Relaxed structures: R-3m Bi2Te3(0001) on R-3m SmSI(0001)

1 cell of Bi2Te3(0001) on 1 of SmSI(0001), with [11-20] along [1-210]; the film is strained by +3.7% and +3.7% in the plane and −5.0% along its normal. The learned potential PET-MAD placed the film on the substrate, for up to three pairs of terminations. DFT then relaxed up to 6 Å on each side of the interface, with the rest of the substrate held and the rest of the film rigid, and the same atoms of each slab alone.

The interface (6 Bi, 4 I, 4 S, 4 Sm and 9 Te atoms), relaxed in r2SCAN+rVV10:
27
Lattice="4.5567 0 0 -2.2784 3.9462 0 0 0 64" pbc="T T F"
I 0 0.001 7.667
Sm -0.001 2.631 9.61
S 2.279 1.316 10.328
S 0 2.631 12.337
Sm 2.278 1.315 13.099
I 0 0 15.101
I 0 2.631 18.417
Sm 2.278 1.315 20.42
S 0 0 21.181
S 2.279 1.314 23.242
Sm -2.278 3.945 23.994
I 0.001 2.628 25.991
Te 2.29 1.295 29.158
Bi 2.289 3.925 30.781
Te 0.014 2.609 32.755
Bi 2.3 1.288 34.73
Te -2.257 3.919 36.358
Te 0.022 2.604 39.195
Bi 2.301 1.289 40.824
Te -2.256 3.92 42.775
Bi 0.021 2.604 44.726
Te 2.3 1.288 46.354
Te -2.256 3.92 49.192
Bi 0.022 2.604 50.821
Te 2.304 1.293 52.775
Bi -2.25 3.924 54.775
Te 0.029 2.609 56.397

The strained slab of R-3m Bi2Te3(0001) alone (6 Bi and 9 Te atoms), relaxed in r2SCAN+rVV10:
15
Lattice="4.5567 0 0 -2.2784 3.9462 0 0 0 40.32" pbc="T T F"
Te 2.289 1.287 6.537
Bi 2.29 3.917 8.161
Te 0.009 2.603 10.135
Bi 2.294 1.284 12.116
Te 2.294 3.914 13.744
Te 0.017 2.6 16.581
Bi 2.295 1.284 18.21
Te 2.295 3.915 20.161
Bi 0.016 2.599 22.112
Te 2.294 1.284 23.74
Te 2.295 3.915 26.578
Bi 0.017 2.6 28.207
Te 2.298 1.289 30.161
Bi -2.256 3.92 32.161
Te 0.023 2.604 33.782
